Relaxed structures: Pmc21 InGaN2(010) [wurtzite (10-10)] on P42/mnm TiO2(100)

3 cells of InGaN2(010) on 4 of TiO2(100), with [001] along [01-1]; the film is strained by +4.6% and −5.0% in the plane and +0.3% along its normal. The learned potential PET-MAD placed the film on the substrate, for up to three pairs of terminations. DFT then relaxed up to 6 Å on each side of the interface, with the rest of the substrate held and the rest of the film rigid, and the same atoms of each slab alone.

The interface (24 Ga, 24 In, 48 N, 64 O and 32 Ti atoms), relaxed in r2SCAN+rVV10:
192
Lattice="2.9574 4.5875 0 -8.8722 4.5875 0 0 0 56" pbc="T T F"
O -2.959 1.715 7.492
O -0.002 1.715 7.492
O -5.917 6.302 7.492
O -2.959 6.302 7.492
Ti -1.482 2.211 8.467
Ti -7.397 6.798 8.467
Ti -4.44 6.799 8.467
Ti -1.482 6.798 8.467
O -5.912 3.413 9.249
O -2.955 3.413 9.249
O 0.003 3.413 9.249
O -5.912 8 9.249
O -1.478 1.005 9.836
O -7.393 5.592 9.836
O -4.435 5.592 9.836
O -1.478 5.592 9.836
Ti -5.925 4.555 10.709
Ti -2.967 4.555 10.709
Ti -0.01 4.555 10.709
Ti -5.925 9.142 10.709
O -4.437 3.74 11.604
O -1.479 3.74 11.604
O 1.478 3.74 11.604
O -4.437 8.327 11.604
O 0.001 1.45 12.118
O -5.914 6.037 12.118
O -2.957 6.037 12.118
O 0 6.037 12.118
Ti -4.436 2.294 13.023
Ti -1.479 2.294 13.023
Ti 1.479 2.294 13.023
Ti -4.436 6.881 13.023
O -5.915 3.192 13.921
O -2.957 3.192 13.921
O 0 3.192 13.921
O -5.915 7.779 13.921
O -1.479 0.898 14.418
O -7.394 5.485 14.418
O -4.436 5.485 14.418
O -1.479 5.485 14.418
Ti 0 0 15.316
Ti -5.915 4.588 15.316
Ti -2.957 4.588 15.316
Ti 0 4.588 15.316
O -4.436 3.69 16.214
O -1.479 3.69 16.214
O 1.479 3.689 16.214
O -4.436 8.277 16.214
O 0 1.396 16.712
O -5.915 5.983 16.712
O -2.957 5.983 16.712
O 0 5.983 16.712
Ti -4.436 2.294 17.61
Ti -1.479 2.294 17.61
Ti 1.479 2.294 17.61
Ti -4.436 6.881 17.61
O -5.915 3.192 18.508
O -2.957 3.192 18.508
O 0 3.192 18.508
O -5.915 7.779 18.508
O -1.479 0.898 19.006
O -7.394 5.485 19.006
O -4.436 5.485 19.006
O -1.479 5.485 19.006
Ti 0 0 19.904
Ti -5.915 4.588 19.904
Ti -2.957 4.588 19.904
Ti 0 4.588 19.904
O -4.421 3.684 20.789
O -1.486 3.651 20.759
O 1.469 3.704 20.776
O -4.428 8.321 20.834
O -5.887 6.068 21.225
O -0.074 1.385 21.327
O -2.915 5.913 21.364
O 0 5.866 21.43
Ti -1.449 2.422 22.088
Ti -4.557 6.897 22.18
Ti 1.393 2.309 22.295
Ti -1.479 6.639 22.325
O -5.894 3.123 23.075
O -2.975 3.179 23.087
O -0.124 3.189 23.091
O -5.925 7.761 23.238
O -7.257 5.528 23.365
O -4.439 5.581 23.593
O -1.447 5.518 23.906
Ti -5.972 4.509 24.204
Ti -3.015 4.482 24.404
O 1.624 5.207 24.919
Ti -6.247 8.319 25.144
Ti -0.122 4.279 25.164
O 0.984 2.839 25.394
O -4.513 3.988 25.388
O -1.829 3.484 25.484
O -7.276 4.218 25.472
In -1.879 2.068 27.096
N -0.161 4.891 27.057
N -3.12 6.325 27.147
N -6.07 7.998 27.171
In -7.724 5.164 27.331
In -4.896 3.45 27.357
Ga -4.787 6.685 28.035
Ga 1.065 3.649 28.066
Ga -1.962 5.117 28.051
N -0.049 2.052 28.203
N -2.958 3.467 28.259
N -5.874 5.094 28.287
N 1.455 4.311 29.849
N -1.486 5.798 29.85
N -4.441 7.381 29.862
Ga -0.439 1.347 29.993
Ga -3.367 2.828 30.016
Ga -6.323 4.405 30.043
N -1.619 2.589 30.92
N -4.567 4.115 30.916
N -7.553 5.677 30.903
In -3.335 5.913 30.941
In -6.289 7.454 30.943
In -0.386 4.375 30.962
In -1.868 2.084 32.983
In -4.825 3.614 32.983
N -0.144 4.882 33.047
In -7.782 5.143 32.983
N -3.102 6.411 33.047
N -6.059 7.941 33.047
Ga 1.059 3.622 33.969
Ga -1.898 5.151 33.969
Ga -4.856 6.681 33.969
N -0.015 2 34.071
N -2.973 3.53 34.071
N -5.93 5.059 34.071
N 1.464 4.295 35.742
N -1.494 5.824 35.742
N -4.451 7.353 35.742
Ga -0.42 1.33 35.845
Ga -3.377 2.859 35.845
Ga -6.335 4.388 35.845
N -1.623 2.59 36.767
N -4.58 4.119 36.767
In -0.388 4.379 36.83
N -7.538 5.648 36.767
In -3.345 5.908 36.83
In -6.303 7.437 36.83
In -1.868 2.084 38.852
In -4.825 3.614 38.852
N -0.144 4.882 38.916
In -7.782 5.143 38.852
N -3.102 6.411 38.916
N -6.059 7.941 38.916
Ga 1.059 3.622 39.838
Ga -1.898 5.151 39.838
Ga -4.856 6.681 39.838
N -0.015 2 39.94
N -2.973 3.53 39.94
N -5.93 5.059 39.94
N 1.464 4.295 41.61
N -1.494 5.824 41.61
N -4.451 7.353 41.61
Ga -0.42 1.33 41.713
Ga -3.377 2.859 41.713
Ga -6.335 4.388 41.713
N -1.623 2.59 42.636
N -4.58 4.119 42.636
N -7.538 5.648 42.636
In -0.388 4.379 42.699
In -3.345 5.908 42.699
In -6.303 7.437 42.699
In -1.854 2.099 44.733
In -4.811 3.628 44.733
In -7.769 5.157 44.733
N -0.137 4.896 44.774
N -3.095 6.425 44.774
N -6.052 7.955 44.774
Ga 1.059 3.616 45.639
Ga -1.898 5.145 45.639
Ga -4.856 6.674 45.639
N -0.01 2.007 45.816
N -2.968 3.536 45.816
N -5.925 5.066 45.816
N 1.47 4.304 47.453
N -1.487 5.833 47.453
N -4.444 7.362 47.453
Ga -0.401 1.323 47.664
Ga -3.358 2.852 47.664
Ga -6.315 4.381 47.664
In -0.464 4.202 48.287
In -3.421 5.731 48.287
In -6.379 7.261 48.287
N -1.636 2.541 48.517
N -4.593 4.07 48.517
N -7.55 5.599 48.517

The strained slab of Pmc21 InGaN2(010) [wurtzite (10-10)] alone (24 Ga, 24 In and 48 N atoms), relaxed in r2SCAN+rVV10:
96
Lattice="2.9574 4.5875 0 -8.8722 4.5875 0 0 0 34.56" pbc="T T F"
N -0.168 4.848 6.621
N -3.125 6.378 6.621
N -6.083 7.907 6.621
In -1.949 1.934 6.796
In -4.907 3.463 6.796
In -7.864 4.992 6.796
Ga 1.066 3.627 7.457
Ga -1.891 5.156 7.458
Ga -4.848 6.685 7.458
N -0.023 2.018 7.659
N -2.98 3.548 7.659
N -5.938 5.077 7.659
N 1.458 4.301 9.309
N -1.499 5.831 9.309
N -4.457 7.36 9.309
Ga -0.435 1.327 9.467
Ga -3.392 2.857 9.467
Ga -6.35 4.386 9.467
N -1.631 2.609 10.344
N -4.589 4.138 10.344
N -7.546 5.667 10.344
In -0.382 4.394 10.385
In -3.34 5.923 10.385
In -6.297 7.452 10.385
In -1.877 2.09 12.422
In -4.835 3.619 12.422
In -7.792 5.149 12.422
N -0.154 4.888 12.486
N -3.112 6.417 12.486
N -6.069 7.946 12.486
Ga 1.049 3.628 13.408
Ga -1.908 5.157 13.408
Ga -4.865 6.686 13.408
N -0.025 2.006 13.51
N -2.983 3.535 13.51
N -5.94 5.065 13.51
N 1.454 4.301 15.18
N -1.504 5.83 15.18
N -4.461 7.359 15.18
Ga -0.429 1.335 15.283
Ga -3.387 2.865 15.283
Ga -6.344 4.394 15.283
N -1.633 2.595 16.206
N -4.59 4.125 16.206
N -7.547 5.654 16.206
In -0.398 4.385 16.269
In -3.355 5.914 16.269
In -6.312 7.443 16.269
In -1.877 2.09 18.291
In -4.835 3.619 18.291
In -7.792 5.149 18.291
N -0.154 4.888 18.355
N -3.112 6.417 18.355
N -6.069 7.946 18.355
Ga 1.049 3.628 19.277
Ga -1.908 5.157 19.277
Ga -4.865 6.686 19.277
N -0.025 2.006 19.379
N -2.983 3.535 19.379
N -5.94 5.065 19.379
N 1.454 4.301 21.049
N -1.504 5.83 21.049
N -4.461 7.359 21.049
Ga -0.429 1.335 21.152
Ga -3.387 2.865 21.152
Ga -6.344 4.394 21.152
N -1.633 2.595 22.075
N -4.59 4.125 22.075
In -0.398 4.385 22.138
N -7.547 5.654 22.075
In -3.355 5.914 22.138
In -6.312 7.443 22.138
In -1.864 2.105 24.172
In -4.821 3.634 24.172
N -0.147 4.902 24.213
In -7.778 5.163 24.172
N -3.105 6.431 24.213
N -6.062 7.96 24.213
Ga 1.05 3.622 25.077
Ga -1.908 5.151 25.077
Ga -4.865 6.68 25.077
N -0.02 2.013 25.255
N -2.977 3.542 25.255
N -5.935 5.072 25.255
N 1.461 4.31 26.892
N -1.497 5.839 26.892
N -4.454 7.368 26.892
Ga -0.41 1.329 27.103
Ga -3.368 2.858 27.103
Ga -6.325 4.387 27.103
In -0.473 4.208 27.726
In -3.431 5.737 27.726
In -6.388 7.266 27.726
N -1.645 2.546 27.956
N -4.603 4.076 27.956
N -7.56 5.605 27.956

The strained slab of Pmc21 InGaN2(010) [wurtzite (10-10)] alone (24 Ga, 24 In and 48 N atoms), relaxed in r2SCAN+rVV10:
96
Lattice="2.9574 4.5875 0 -8.8722 4.5875 0 0 0 35.84" pbc="T T F"
N 0.086 4.737 7.054
N -2.871 6.266 7.054
N -5.829 7.796 7.054
Ga -1.942 1.644 7.449
Ga -4.9 3.173 7.45
Ga -7.857 4.702 7.45
N -0.097 1.569 8.048
N -3.054 3.098 8.048
In 1.201 3.288 8.017
N -6.012 4.628 8.048
In -1.756 4.817 8.017
In -4.713 6.346 8.017
In -0.333 0.981 10.184
In -3.29 2.51 10.184
N 1.407 3.785 10.187
In -6.248 4.039 10.184
N -1.551 5.315 10.187
N -4.508 6.844 10.187
Ga -0.337 4.074 11.098
Ga -3.295 5.604 11.098
Ga -6.252 7.133 11.098
N -1.426 2.455 11.222
N -4.383 3.984 11.222
N -7.341 5.513 11.222
N 0.055 4.737 12.886
N -2.902 6.266 12.886
N -5.86 7.795 12.886
Ga -1.828 1.771 12.989
Ga -4.786 3.3 12.989
Ga -7.743 4.83 12.989
N -0.074 1.502 13.912
N -3.031 3.031 13.912
N -5.989 4.56 13.912
In 1.161 3.291 13.975
In -1.796 4.82 13.975
In -4.754 6.349 13.975
In -0.319 0.997 15.997
In -3.276 2.526 15.997
In -6.233 4.055 15.997
N 1.405 3.795 16.06
N -1.553 5.324 16.06
N -4.51 6.853 16.06
Ga -0.349 4.064 16.982
Ga -3.307 5.593 16.982
Ga -6.264 7.122 16.982
N -1.424 2.442 17.084
N -4.381 3.971 17.084
N -7.339 5.5 17.084
N 0.055 4.737 18.755
N -2.902 6.266 18.755
N -5.86 7.795 18.755
Ga -1.828 1.771 18.858
Ga -4.786 3.3 18.858
Ga -7.743 4.83 18.858
N -0.074 1.502 19.78
N -3.031 3.031 19.78
In 1.161 3.291 19.843
N -5.989 4.56 19.78
In -1.796 4.82 19.843
In -4.754 6.349 19.843
In -0.319 0.997 21.865
In -3.276 2.526 21.865
N 1.405 3.795 21.929
In -6.233 4.055 21.865
N -1.553 5.324 21.929
N -4.51 6.853 21.929
Ga -0.349 4.064 22.851
Ga -3.307 5.593 22.851
Ga -6.264 7.122 22.851
N -1.424 2.442 22.953
N -4.381 3.971 22.953
N -7.339 5.5 22.953
N 0.054 4.747 24.621
N -2.904 6.277 24.621
N -5.861 7.806 24.621
Ga -1.816 1.779 24.738
Ga -4.773 3.308 24.738
Ga -7.731 4.837 24.738
N -0.073 1.486 25.654
N -3.03 3.015 25.654
In 1.147 3.272 25.66
N -5.988 4.544 25.654
In -1.81 4.801 25.66
In -4.768 6.33 25.66
In -0.277 1.007 27.814
In -3.235 2.536 27.814
N 1.391 3.863 27.803
In -6.192 4.065 27.814
N -1.567 5.392 27.803
N -4.524 6.921 27.803
Ga -0.452 3.943 28.399
Ga -3.409 5.472 28.399
Ga -6.367 7.001 28.399
N -1.394 2.45 28.775
N -4.351 3.98 28.775
N -7.309 5.509 28.775
